Relaxed structures from a DFT study of the coincidence interface of Ir(111) with O-terminated α-quartz SiO2(0001)

They can include metastable forms and reference structures, such as a clean host or a free molecule. Learned potentials proposed many of the starting structures, and made any amorphous part.

A periodic cell (Ir78O48Si20), relaxed in r2SCAN with the first 146 atoms held:
146
Lattice="9.5154 2.3545 0.015 -6.7967 7.0634 -0.0018 0.8679 0.0237 23.8884" pbc="T T T"
Ir -6.132 6.728 0.808
Ir -0.681 1.996 0.886
Ir 3.301 4.407 0.768
Ir 1.991 2.03 0.889
Ir 4.711 2.02 0.9
Ir 7.373 2.006 0.888
Ir -2.09 4.313 0.925
Ir 0.621 4.396 0.934
Ir 6.036 4.402 0.85
Ir -3.429 6.699 0.855
Ir -0.788 6.667 0.912
Ir 4.712 6.738 0.911
Ir 1.964 6.764 0.862
Ir 3.336 1.256 3.016
Ir 4.69 3.611 2.996
Ir 7.423 3.609 2.995
Ir -4.816 5.971 3.015
Ir 0.626 5.969 3.004
Ir 3.327 5.959 3.031
Ir 1.99 8.318 2.997
Ir 0.627 1.233 3.073
Ir -0.735 3.59 3.08
Ir 2.005 3.607 3.063
Ir -2.107 5.932 3.09
Ir 6.04 5.94 3.052
Ir -0.738 8.304 3.106
Ir -2.103 2.806 5.245
Ir 8.777 2.807 5.248
Ir 0.628 2.805 5.279
Ir 3.338 2.801 5.255
Ir 6.056 2.804 5.271
Ir -3.459 5.169 5.27
Ir -0.741 5.157 5.261
Ir 1.983 5.16 5.269
Ir 4.692 5.152 5.267
Ir -4.824 7.508 5.252
Ir -2.096 7.517 5.291
Ir 0.625 7.513 5.264
Ir 3.341 7.503 5.283
Ir -0.744 2.022 7.504
Ir 1.984 2.024 7.501
Ir 4.696 2.027 7.495
Ir 7.413 2.029 7.5
Ir -2.096 4.368 7.508
Ir 0.623 4.38 7.491
Ir 3.348 4.377 7.497
Ir 6.051 4.38 7.475
Ir -6.179 6.729 7.479
Ir -3.449 6.728 7.507
Ir -0.73 6.745 7.487
Ir 1.977 6.724 7.496
Ir 4.699 6.729 7.493
Ir -4.826 5.952 9.648
Ir 0.612 1.247 9.661
Ir -0.765 3.584 9.704
Ir 4.684 3.57 9.712
Ir 7.423 3.582 9.701
Ir 0.626 5.937 9.719
Ir 6.087 5.938 9.713
Ir -2.106 5.951 9.727
Ir -0.744 8.268 9.742
Ir 1.977 8.261 9.723
Ir 3.326 1.233 9.762
Ir 1.965 3.585 9.763
Ir 3.342 5.906 9.755
Ir 6.089 2.79 11.833
Ir 8.773 2.762 11.822
Ir -3.489 5.247 11.85
Ir -0.78 5.189 11.843
Ir 3.384 7.499 11.844
Ir 1.905 0.503 11.851
Ir 3.339 2.809 11.902
Ir 0.554 2.852 11.868
Ir 4.767 5.132 11.863
Ir 1.999 5.154 11.9
Ir -2.093 7.53 11.936
Ir 0.625 7.507 11.932
Ir -2.102 2.861 12.149
O 0.347 0.259 13.559
O 4.867 7.615 13.607
O -0.586 2.714 13.688
O 5.956 5.236 13.701
O 1.971 5.154 13.84
O 3.333 2.81 13.851
O 0.709 7.492 13.906
O -2.125 7.591 13.902
Si -0.184 1.397 14.614
Si 4.316 1.877 14.737
Si 1.018 6.126 14.72
Si 5.488 6.521 14.658
O -0.327 5.315 15.131
O 5.615 2.742 15.172
O 1.044 1.824 15.538
O 8.146 3.153 15.507
O -2.861 4.883 15.484
O 4.375 5.919 15.612
O 3.58 1.437 16.109
O 1.825 6.47 16.08
Si 6.758 2.889 16.297
Si -1.455 5.116 16.263
Si 2.076 1.271 16.642
Si 3.203 5.916 16.711
O -5.01 6.787 17
O -1.226 3.777 17.147
O 6.775 1.561 17.21
O 6.535 4.163 17.28
O 3.007 4.414 17.263
O -1.422 6.372 17.285
O 3.592 6.884 17.93
O 1.866 2.142 17.978
Si 7.421 5.206 18.172
Si -0.644 7.489 18.177
Si 4.001 8.379 18.353
Si 2.433 3.555 18.509
O 0.608 6.864 18.999
O 2.748 9.17 18.973
O -1.06 2.109 19.13
O 6.406 6.065 19.081
O 1.217 4.341 19.226
O -1.732 8.106 19.206
O 3.638 3.257 19.532
O -4.353 5.967 19.457
Si 9.193 3.313 19.977
Si 1.222 5.76 20.007
Si -3.528 4.788 20.196
Si 4.446 2.084 20.282
O 2.754 5.956 20.491
O 0.986 1.541 20.704
O -2.216 5.468 20.836
O 8.227 2.738 21.106
O 5.644 2.81 21.059
O 0.327 5.751 21.336
O 3.483 1.347 21.358
O 5.122 6.47 21.377
Si 3.661 5.939 21.845
Si 1.976 1.242 21.94
Si 6.921 3.018 21.986
Si -1.114 5.531 22.001
O 3.867 4.544 22.669
O -5.101 6.904 22.7
O 6.925 4.425 22.768
O 2.847 6.952 22.823
O -1.066 4.178 22.867
O -1.355 6.789 23.036
O 1.692 2.418 23.096
O 6.952 1.861 23.163

A periodic cell (Ir78O48Si20), relaxed in r2SCAN with the first 25 atoms held:
146
Lattice="9.5154 2.3545 0 -6.7967 7.0634 0 0.8996 0.0481 23.8872" pbc="T T T"
Ir 3.301 4.407 0.768
Ir -6.132 6.728 0.81
Ir -0.681 1.996 0.886
Ir 1.991 2.03 0.889
Ir 4.711 2.02 0.9
Ir 7.373 2.006 0.888
Ir -2.09 4.313 0.925
Ir 0.621 4.396 0.934
Ir 6.036 4.402 0.85
Ir -3.429 6.699 0.855
Ir -0.788 6.667 0.912
Ir 4.712 6.738 0.911
Ir 1.964 6.764 0.862
Si 3.661 5.939 21.845
Si 1.976 1.242 21.94
Si 6.921 3.018 21.986
Si -1.114 5.531 22.001
O 3.867 4.544 22.669
O -5.101 6.904 22.7
O 6.925 4.425 22.768
O 2.847 6.952 22.823
O -1.066 4.178 22.867
O -1.355 6.789 23.036
O 1.692 2.418 23.096
O 6.952 1.861 23.161
Ir 3.336 1.256 3.016
Ir 4.69 3.611 2.996
Ir 7.424 3.61 2.996
Ir -4.816 5.971 3.015
Ir 0.627 5.97 3.004
Ir 3.327 5.96 3.031
Ir 1.99 8.319 2.997
Ir 0.627 1.234 3.073
Ir -0.734 3.591 3.08
Ir 2.006 3.608 3.063
Ir -2.107 5.933 3.09
Ir 6.04 5.941 3.053
Ir -0.737 8.305 3.108
Ir -2.103 2.807 5.245
Ir 8.778 2.808 5.249
Ir 0.628 2.806 5.28
Ir 3.338 2.803 5.255
Ir 6.056 2.805 5.271
Ir -3.459 5.17 5.27
Ir -0.74 5.159 5.261
Ir 1.983 5.161 5.269
Ir 4.693 5.154 5.268
Ir -4.823 7.51 5.254
Ir -2.096 7.519 5.292
Ir 0.625 7.514 5.264
Ir 3.342 7.505 5.284
Ir -0.744 2.024 7.504
Ir 1.985 2.026 7.501
Ir 4.697 2.029 7.495
Ir 7.413 2.031 7.5
Ir -2.095 4.37 7.509
Ir 0.623 4.382 7.491
Ir 3.348 4.379 7.497
Ir 6.051 4.382 7.475
Ir -6.179 6.732 7.481
Ir -3.448 6.73 7.507
Ir -0.73 6.747 7.488
Ir 1.978 6.726 7.497
Ir 4.7 6.731 7.494
Ir -4.825 5.955 9.649
Ir 0.613 1.25 9.661
Ir -0.765 3.587 9.705
Ir 4.684 3.573 9.712
Ir 7.424 3.585 9.701
Ir 0.627 5.94 9.72
Ir 6.088 5.941 9.714
Ir -2.106 5.954 9.728
Ir -0.744 8.271 9.744
Ir 1.977 8.263 9.723
Ir 3.326 1.236 9.762
Ir 1.965 3.587 9.764
Ir 3.342 5.908 9.755
Ir 6.09 2.793 11.833
Ir 8.773 2.765 11.821
Ir -0.779 5.192 11.844
Ir 3.384 7.502 11.844
Ir 1.906 0.506 11.851
Ir 3.34 2.812 11.903
Ir 0.555 2.855 11.869
Ir 4.768 5.135 11.863
Ir -3.489 5.25 11.851
Ir 2 5.157 11.9
Ir -2.092 7.533 11.936
Ir 0.625 7.51 11.932
Ir -2.101 2.864 12.149
O 0.346 0.26 13.558
O 4.868 7.617 13.594
O -0.585 2.715 13.689
O 5.955 5.238 13.686
O 1.978 5.161 13.841
O 3.338 2.815 13.852
O 0.708 7.496 13.906
O -2.122 7.595 13.904
Si -0.182 1.397 14.614
Si 5.491 6.523 14.644
Si 4.32 1.882 14.737
Si 1.023 6.131 14.72
O -0.318 5.316 15.135
O 5.62 2.746 15.173
O 1.051 1.821 15.534
O 8.152 3.155 15.512
O -2.852 4.883 15.478
O 4.384 5.924 15.621
O 3.586 1.443 16.111
O 1.832 6.482 16.077
Si 6.762 2.891 16.3
Si -1.45 5.117 16.263
Si 2.082 1.274 16.642
Si 3.205 5.924 16.714
O -4.998 6.79 17.004
O -1.222 3.778 17.149
O 6.777 1.562 17.21
O 6.539 4.164 17.284
O 3.003 4.424 17.266
O -1.421 6.374 17.285
O 3.589 6.894 17.935
O 1.865 2.148 17.975
Si 7.418 5.213 18.16
Si -0.643 7.489 18.178
Si 3.999 8.389 18.341
Si 2.432 3.559 18.51
O 2.744 9.188 18.948
O 0.609 6.864 18.998
O 6.397 6.081 19.054
O -1.072 2.124 19.15
O 1.217 4.34 19.23
O -1.731 8.107 19.209
O 3.639 3.258 19.529
O -4.365 5.976 19.471
Si 9.189 3.32 19.964
Si 1.222 5.761 20.008
Si -3.532 4.794 20.197
Si 4.446 2.085 20.282
O 2.754 5.958 20.491
O 0.985 1.542 20.705
O -2.216 5.468 20.835
O 8.227 2.734 21.107
O 5.643 2.811 21.06
O 0.326 5.753 21.337
O 3.483 1.348 21.357
O 5.123 6.467 21.377

A periodic cell (Ir77O48Si20), relaxed in r2SCAN with the first 25 atoms held:
145
Lattice="9.5154 2.3545 0 -6.7967 7.0634 0 0.8996 0.0481 23.8872" pbc="T T T"
Ir 3.301 4.407 0.768
Ir -6.132 6.728 0.81
Ir -0.681 1.996 0.886
Ir 1.991 2.03 0.889
Ir 4.711 2.02 0.9
Ir 7.373 2.006 0.888
Ir -2.09 4.313 0.925
Ir 0.621 4.396 0.934
Ir 6.036 4.402 0.85
Ir -3.429 6.699 0.855
Ir -0.788 6.667 0.912
Ir 4.712 6.738 0.911
Ir 1.964 6.764 0.862
Si 3.661 5.939 21.845
Si 1.976 1.242 21.94
Si 6.921 3.018 21.986
Si -1.114 5.531 22.001
O 3.867 4.544 22.669
O -5.101 6.904 22.7
O 6.925 4.425 22.768
O 2.847 6.952 22.823
O -1.066 4.178 22.867
O -1.355 6.789 23.036
O 1.692 2.418 23.096
O 6.952 1.861 23.161
Ir 3.332 1.265 3.018
Ir 4.684 3.614 2.997
Ir 7.418 3.609 2.998
Ir -4.822 5.975 3.018
Ir 0.62 5.974 3.006
Ir 3.323 5.964 3.032
Ir 1.983 8.32 2.996
Ir 0.621 1.238 3.072
Ir -0.741 3.594 3.079
Ir 1.999 3.611 3.063
Ir -2.113 5.937 3.089
Ir 6.034 5.944 3.052
Ir -0.75 8.309 3.118
Ir -2.117 2.816 5.247
Ir 8.764 2.816 5.241
Ir 1.959 0.453 5.252
Ir 0.612 2.813 5.28
Ir 3.325 2.821 5.266
Ir 6.051 2.807 5.288
Ir -3.476 5.176 5.27
Ir -0.755 5.164 5.265
Ir 1.969 5.171 5.263
Ir 4.68 5.162 5.263
Ir -2.119 7.519 5.304
Ir 0.61 7.518 5.264
Ir 3.326 7.511 5.29
Ir -0.763 2.035 7.508
Ir 1.964 2.031 7.498
Ir 4.676 2.042 7.494
Ir 7.391 2.043 7.501
Ir -2.124 4.382 7.512
Ir 0.605 4.395 7.489
Ir 3.327 4.386 7.495
Ir 6.022 4.397 7.469
Ir -3.47 6.741 7.51
Ir 1.963 6.74 7.501
Ir 4.673 6.745 7.508
Ir -0.752 6.756 7.49
Ir 3.319 9.09 7.478
Ir 0.594 1.237 9.66
Ir -0.79 3.602 9.705
Ir 4.65 3.594 9.712
Ir 7.387 3.613 9.696
Ir -4.883 5.942 9.712
Ir -2.139 5.969 9.729
Ir 0.62 5.972 9.73
Ir 6.036 5.974 9.742
Ir -0.78 8.287 9.74
Ir 1.961 8.288 9.718
Ir 3.293 1.248 9.765
Ir 1.935 3.602 9.758
Ir 3.304 5.963 9.783
Ir 1.873 0.496 11.845
Ir 6.064 2.813 11.824
Ir 8.747 2.779 11.769
Ir -3.583 5.238 11.833
Ir -0.816 5.202 11.846
Ir 3.301 2.831 11.902
Ir 0.534 2.853 11.865
Ir 4.725 5.14 11.859
Ir 1.955 5.178 11.87
Ir -2.129 7.544 11.921
Ir 0.586 7.534 11.896
Ir -2.151 2.892 12.084
O 9.908 2.476 13.44
O -0.548 2.598 13.659
O 5.987 5.213 13.683
O -4.269 5.36 13.655
O 2.041 5.236 13.79
O 3.372 2.842 13.854
O 0.723 7.513 13.853
O -2.109 7.615 13.884
Si -0.107 1.261 14.534
Si 4.361 1.901 14.73
Si 1.068 6.169 14.692
Si 5.624 6.513 14.671
O 5.682 2.745 15.149
O -0.246 5.314 15.127
O 1.142 1.689 15.425
O 8.24 3.032 15.463
O -2.731 4.725 15.622
O 4.41 5.989 15.569
O 1.874 6.531 16.045
O 3.652 1.465 16.119
Si 6.838 2.897 16.265
Si -1.321 5.092 16.312
Si 2.137 1.26 16.613
Si 3.249 5.959 16.677
O -4.919 6.789 17.03
O 6.8 1.618 17.244
O 6.668 4.232 17.177
O 3.039 4.455 17.223
O -1.026 3.805 17.254
O -1.339 6.395 17.272
O 1.848 2.194 17.891
O 3.62 6.902 17.922
Si -2.019 2.883 18.151
Si -0.608 7.52 18.187
Si 4.029 8.391 18.346
Si 2.448 3.581 18.456
O 2.764 9.188 18.937
O 6.434 6.098 19.014
O 0.642 6.903 19.015
O -1.091 2.097 19.189
O 1.244 4.365 19.194
O -1.72 8.1 19.214
O 3.643 3.243 19.482
O -4.359 5.969 19.496
Si 9.193 3.296 19.976
Si 1.232 5.768 20.002
Si -3.518 4.774 20.187
Si 4.448 2.091 20.27
O 2.76 5.96 20.493
O 0.987 1.534 20.703
O -2.216 5.458 20.84
O 5.645 2.824 21.049
O 8.235 2.707 21.122
O 0.325 5.738 21.324
O 3.482 1.367 21.354
O 5.132 6.434 21.358

A periodic cell (Ir77O48Si20), relaxed in r2SCAN with the first 25 atoms held:
145
Lattice="9.5154 2.3545 0 -6.7967 7.0634 0 0.8996 0.0481 23.8872" pbc="T T T"
Ir 3.301 4.407 0.768
Ir -6.132 6.728 0.81
Ir -0.681 1.996 0.886
Ir 1.991 2.03 0.889
Ir 4.711 2.02 0.9
Ir 7.373 2.006 0.888
Ir -2.09 4.313 0.925
Ir 0.621 4.396 0.934
Ir 6.036 4.402 0.85
Ir -3.429 6.699 0.855
Ir -0.788 6.667 0.912
Ir 4.712 6.738 0.911
Ir 1.964 6.764 0.862
Si 3.661 5.939 21.845
Si 1.976 1.242 21.94
Si 6.921 3.018 21.986
Si -1.114 5.531 22.001
O 3.867 4.544 22.669
O -5.101 6.904 22.7
O 6.925 4.425 22.768
O 2.847 6.952 22.823
O -1.066 4.178 22.867
O -1.355 6.789 23.036
O 1.692 2.418 23.096
O 6.952 1.861 23.161
Ir 3.338 1.253 3.017
Ir 4.692 3.609 2.995
Ir 7.429 3.606 2.995
Ir -4.818 5.969 3.015
Ir 0.629 5.968 3.005
Ir 3.332 5.958 3.031
Ir 1.994 8.32 2.998
Ir 0.634 1.228 3.079
Ir -0.729 3.588 3.079
Ir 2.009 3.604 3.063
Ir -2.105 5.927 3.089
Ir 6.045 5.937 3.051
Ir -0.734 8.302 3.108
Ir -2.096 2.803 5.24
Ir 0.635 2.803 5.273
Ir 3.347 2.798 5.255
Ir 6.063 2.798 5.271
Ir 8.785 2.812 5.258
Ir 4.701 5.146 5.265
Ir -3.452 5.163 5.263
Ir -0.733 5.153 5.268
Ir 1.988 5.154 5.266
Ir -4.805 7.497 5.266
Ir -2.083 7.51 5.29
Ir 0.631 7.508 5.26
Ir 3.34 7.492 5.295
Ir -0.734 2.009 7.498
Ir 1.993 2.022 7.496
Ir 4.708 2.018 7.499
Ir 7.423 2.023 7.505
Ir -2.081 4.366 7.513
Ir 0.628 4.376 7.496
Ir 3.359 4.373 7.496
Ir 6.063 4.375 7.473
Ir -6.166 6.726 7.48
Ir -3.443 6.725 7.5
Ir -0.72 6.735 7.495
Ir 1.992 6.721 7.495
Ir 4.717 6.727 7.485
Ir -4.809 5.937 9.643
Ir 0.627 1.245 9.659
Ir -0.751 3.605 9.708
Ir 4.699 3.566 9.705
Ir 7.435 3.587 9.698
Ir 3.358 5.898 9.748
Ir 6.122 5.955 9.721
Ir 1.986 8.246 9.72
Ir 3.353 1.216 9.751
Ir 1.96 3.585 9.751
Ir -2.051 5.924 9.783
Ir 0.624 5.912 9.754
Ir -0.725 8.227 9.761
Ir 1.925 0.494 11.834
Ir 8.788 2.747 11.81
Ir 0.552 2.823 11.822
Ir 6.116 2.791 11.829
Ir -3.508 5.235 11.813
Ir 3.387 7.483 11.848
Ir 3.343 2.791 11.885
Ir 2.021 5.121 11.87
Ir 4.779 5.129 11.858
Ir -2.078 7.519 11.895
Ir 0.656 7.489 11.897
Ir -2.101 2.872 12.126
O 0.318 0.296 13.566
O -0.592 2.776 13.627
O 4.874 7.618 13.582
O 5.985 5.245 13.68
O 3.302 2.766 13.832
O 1.842 5.043 13.785
O 0.635 7.395 13.845
O -2.126 7.558 13.852
Si -0.226 1.456 14.587
Si 5.485 6.516 14.635
Si 4.284 1.826 14.709
Si 0.959 6.052 14.694
O 5.568 2.699 15.169
O -0.361 5.276 15.191
O 0.98 1.871 15.55
O 8.077 3.217 15.451
O -2.906 4.892 15.52
O 4.359 5.872 15.563
O 1.827 6.439 16.006
O 3.521 1.364 16.057
Si 6.724 2.878 16.277
Si -1.499 5.104 16.304
Si 2.021 1.261 16.62
Si 3.188 5.879 16.663
O -5.104 6.783 16.968
O -1.283 3.76 17.178
O 2.983 4.383 17.226
O -0.009 8.599 17.174
O 6.489 4.129 17.286
O -1.451 6.366 17.318
O 3.584 6.842 17.885
O 1.873 2.117 17.975
Si 7.399 5.146 18.171
Si -0.64 7.487 18.173
Si 3.997 8.332 18.312
Si 2.428 3.54 18.493
O 0.613 6.857 18.988
O 2.767 9.079 19.02
O -1.037 2.02 19.067
O 6.415 5.963 19.146
O 1.219 4.333 19.214
O -1.711 8.131 19.202
O -4.303 5.91 19.371
O 3.636 3.261 19.518
Si 9.205 3.266 19.962
Si 1.224 5.752 20
Si -3.516 4.762 20.196
Si 4.447 2.095 20.278
O 2.756 5.947 20.489
O 0.983 1.527 20.701
O -2.215 5.466 20.833
O 8.223 2.73 21.11
O 5.637 2.822 21.065
O 3.48 1.351 21.347
O 0.325 5.746 21.328
O 5.112 6.501 21.391

A periodic cell (Ir77O48Si20), relaxed in r2SCAN with the first 25 atoms held:
145
Lattice="9.5154 2.3545 0 -6.7967 7.0634 0 0.8996 0.0481 23.8872" pbc="T T T"
Ir 3.301 4.407 0.768
Ir -6.132 6.728 0.81
Ir -0.681 1.996 0.886
Ir 1.991 2.03 0.889
Ir 4.711 2.02 0.9
Ir 7.373 2.006 0.888
Ir -2.09 4.313 0.925
Ir 0.621 4.396 0.934
Ir 6.036 4.402 0.85
Ir -3.429 6.699 0.855
Ir -0.788 6.667 0.912
Ir 4.712 6.738 0.911
Ir 1.964 6.764 0.862
Si 3.661 5.939 21.845
Si 1.976 1.242 21.94
Si 6.921 3.018 21.986
Si -1.114 5.531 22.001
O 3.867 4.544 22.669
O -5.101 6.904 22.7
O 6.925 4.425 22.768
O 2.847 6.952 22.823
O -1.066 4.178 22.867
O -1.355 6.789 23.036
O 1.692 2.418 23.096
O 6.952 1.861 23.161
Ir 3.346 1.252 3.016
Ir 4.702 3.608 3.001
Ir 7.434 3.608 2.994
Ir -4.802 5.964 3.018
Ir 0.636 5.966 3.008
Ir 3.341 5.961 3.032
Ir 2.002 8.316 2.999
Ir 0.641 1.229 3.074
Ir -0.723 3.585 3.08
Ir 2.016 3.605 3.063
Ir -2.098 5.93 3.093
Ir 6.052 5.938 3.054
Ir -0.725 8.301 3.108
Ir -2.08 2.798 5.242
Ir 0.653 2.801 5.287
Ir 3.363 2.795 5.253
Ir 6.083 2.795 5.277
Ir 8.803 2.801 5.25
Ir -0.71 5.15 5.257
Ir 4.711 5.139 5.285
Ir -3.423 5.155 5.287
Ir 2.013 5.155 5.26
Ir -4.798 7.501 5.251
Ir -2.068 7.511 5.294
Ir 0.65 7.501 5.262
Ir 3.366 7.502 5.294
Ir -0.706 2.013 7.499
Ir 2.016 2.015 7.5
Ir 4.733 2.014 7.492
Ir 7.45 2.019 7.494
Ir -2.062 4.363 7.503
Ir 0.652 4.366 7.5
Ir 3.383 4.368 7.513
Ir 6.093 4.378 7.48
Ir -6.142 6.711 7.482
Ir -3.413 6.715 7.512
Ir -0.694 6.731 7.496
Ir 2.012 6.712 7.497
Ir 4.735 6.726 7.489
Ir 0.663 1.262 9.671
Ir -0.658 3.565 9.735
Ir 4.744 3.573 9.723
Ir 7.486 3.594 9.708
Ir -4.772 5.949 9.663
Ir -2.045 5.938 9.741
Ir 0.695 5.905 9.731
Ir 6.142 5.926 9.737
Ir -0.687 8.263 9.741
Ir 2.024 8.251 9.735
Ir 3.368 1.241 9.751
Ir 2.015 3.571 9.761
Ir 3.402 5.905 9.763
Ir 1.939 0.507 11.811
Ir 6.147 2.789 11.837
Ir 8.818 2.76 11.802
Ir -0.715 5.166 11.836
Ir -1.901 2.799 11.94
Ir 3.406 2.798 11.864
Ir 2.049 5.136 11.891
Ir 4.877 5.121 11.892
Ir -3.42 5.22 11.863
Ir -2.048 7.516 11.927
Ir 0.679 7.49 11.932
Ir 3.441 7.496 11.863
O 0.407 0.609 13.461
O 4.815 7.713 13.545
O -1.095 2.757 13.783
O 3.294 2.783 13.786
O 1.789 5.012 13.804
O 5.465 5.199 13.788
O 0.755 7.445 13.9
O -2.12 7.592 13.887
Si -0.361 1.553 14.586
Si 4.252 1.861 14.721
Si 0.881 6.035 14.696
Si 5.265 6.561 14.652
O -0.546 5.321 14.983
O 5.527 2.711 15.23
O 8.112 3.018 15.45
O -3.035 4.842 15.502
O 0.837 1.969 15.582
O 4.074 6.21 15.636
O 3.405 1.407 16.012
O 1.545 6.284 16.149
Si -1.593 5.104 16.198
Si 6.739 2.84 16.289
Si 1.912 1.312 16.594
Si 2.997 5.96 16.775
O -5.172 6.822 16.957
O -1.281 3.785 17.092
O -1.495 6.364 17.224
O -0.049 8.585 17.214
O 6.565 4.124 17.275
O 3.014 4.439 17.31
O 1.837 2.15 17.967
O 3.346 6.956 17.982
Si 7.398 5.219 18.135
Si -0.691 7.438 18.152
Si 3.903 8.42 18.325
Si 2.427 3.54 18.523
O 6.359 6.086 19.016
O 0.548 6.801 18.984
O 2.699 9.252 18.975
O -1.079 2.2 19.168
O -1.763 8.061 19.2
O 1.213 4.311 19.256
O -4.402 5.962 19.401
O 3.635 3.223 19.535
Si 9.181 3.392 19.979
Si 1.208 5.742 20.01
Si -3.551 4.806 20.161
Si 4.447 2.051 20.278
O 2.738 5.945 20.501
O 0.996 1.582 20.708
O -2.23 5.459 20.83
O 5.659 2.773 21.045
O 8.246 2.788 21.132
O 0.326 5.755 21.348
O 3.488 1.328 21.37
O 5.109 6.482 21.352

A periodic cell (Ir79O48Si20), relaxed in r2SCAN with the first 25 atoms held:
147
Lattice="9.5154 2.3545 0 -6.7967 7.0634 0 0.8996 0.0481 23.8872" pbc="T T T"
Ir 3.301 4.407 0.768
Ir -6.132 6.728 0.81
Ir -0.681 1.996 0.886
Ir 1.991 2.03 0.889
Ir 4.711 2.02 0.9
Ir 7.373 2.006 0.888
Ir -2.09 4.313 0.925
Ir 0.621 4.396 0.934
Ir 6.036 4.402 0.85
Ir -3.429 6.699 0.855
Ir -0.788 6.667 0.912
Ir 4.712 6.738 0.911
Ir 1.964 6.764 0.862
Si 3.661 5.939 21.845
Si 1.976 1.242 21.94
Si 6.921 3.018 21.986
Si -1.114 5.531 22.001
O 3.867 4.544 22.669
O -5.101 6.904 22.7
O 6.925 4.425 22.768
O 2.847 6.952 22.823
O -1.066 4.178 22.867
O -1.355 6.789 23.036
O 1.692 2.418 23.096
O 6.952 1.861 23.161
Ir 3.341 1.259 3.008
Ir 4.695 3.611 2.995
Ir 7.434 3.612 2.987
Ir 6.053 5.944 3.043
Ir -4.809 5.971 3.004
Ir 0.632 5.974 2.998
Ir 3.335 5.964 3.026
Ir 1.994 8.322 2.986
Ir 0.638 1.235 3.068
Ir -0.726 3.593 3.071
Ir 2.013 3.613 3.056
Ir -2.1 5.936 3.084
Ir -0.73 8.308 3.099
Ir -2.089 2.811 5.229
Ir 3.357 2.811 5.239
Ir 8.792 2.813 5.238
Ir -0.724 5.163 5.247
Ir 2.001 5.169 5.249
Ir 4.71 5.161 5.25
Ir -4.806 7.515 5.24
Ir 0.64 7.52 5.249
Ir 0.641 2.812 5.264
Ir 6.076 2.811 5.26
Ir -3.444 5.173 5.255
Ir -2.074 7.525 5.276
Ir 3.356 7.509 5.264
Ir -6.158 6.725 7.445
Ir -0.714 2.026 7.487
Ir 2.005 2.042 7.474
Ir 4.719 2.033 7.484
Ir 7.438 2.039 7.483
Ir -2.074 4.385 7.481
Ir 0.646 4.395 7.467
Ir 3.369 4.393 7.483
Ir 6.078 4.389 7.457
Ir -3.445 6.747 7.459
Ir 1.999 6.738 7.475
Ir 4.718 6.738 7.471
Ir -0.703 6.754 7.477
Ir 0.633 1.228 9.65
Ir -4.793 5.961 9.62
Ir 3.388 1.258 9.683
Ir -0.735 3.586 9.671
Ir 2.024 3.598 9.691
Ir 4.725 3.601 9.681
Ir 7.458 3.607 9.686
Ir 3.367 5.932 9.741
Ir -2.076 5.966 9.696
Ir 0.645 5.96 9.698
Ir 6.095 5.969 9.651
Ir -0.701 8.294 9.723
Ir 2.013 8.284 9.733
Ir 2.002 0.504 11.77
Ir 0.702 2.771 11.786
Ir 6.117 2.828 11.804
Ir 8.822 2.814 11.83
Ir -0.733 5.199 11.826
Ir 4.803 5.167 11.843
Ir -3.459 5.266 11.815
Ir 3.402 2.835 11.886
Ir 2.036 5.185 11.883
Ir -2.055 7.547 11.899
Ir 0.654 7.526 11.907
Ir 3.432 7.542 11.868
Ir -2.051 2.889 11.996
O 5.959 5.267 13.621
O 4.837 7.646 13.604
O 8.989 2.574 13.744
Ir -0.054 3.808 13.817
O 3.518 2.919 13.855
O 1.589 4.981 13.934
O 0.617 7.475 13.909
O -2.1 7.61 13.881
Si 5.484 6.513 14.609
Si 4.431 1.907 14.727
O -1.138 2.639 14.827
Si 0.953 6.238 14.835
Si -0.425 1.168 15.011
O 5.787 2.674 15.232
O 1.13 1.436 15.356
O -2.878 4.901 15.469
O -0.307 5.379 15.499
O 4.414 5.866 15.612
O 1.949 6.605 16.027
O 3.651 1.479 16.092
O 8.3 2.823 16.22
Si -1.614 5.085 16.451
Si 2.151 1.182 16.575
Si 6.717 2.756 16.553
Si 3.251 5.936 16.72
O -4.83 6.729 17.084
O -1.385 3.742 17.3
O 2.916 4.46 17.262
O -0.281 8.484 17.396
O 6.397 4.069 17.452
O -1.686 6.292 17.509
O 1.771 2.161 17.8
O 3.659 6.872 17.951
Si 7.3 5.126 18.29
Si -0.754 7.313 18.364
Si 4.044 8.368 18.383
Si 2.425 3.478 18.456
O 0.6 6.639 18.941
O 2.758 9.154 18.941
O -1.12 2.068 19.219
O 6.285 5.984 19.189
O 1.272 4.177 19.343
O 3.696 3.068 19.352
O -1.67 7.9 19.535
O -4.375 5.961 19.562
Si 9.19 3.264 19.983
Si 1.246 5.638 20.036
Si 4.47 2.062 20.339
Si -3.546 4.775 20.275
O 2.785 5.91 20.474
O 1.007 1.496 20.678
O -2.19 5.431 20.822
O 5.644 2.901 21.034
O 8.237 2.673 21.132
O 3.493 1.426 21.446
O 0.346 5.729 21.355
O 5.131 6.508 21.491
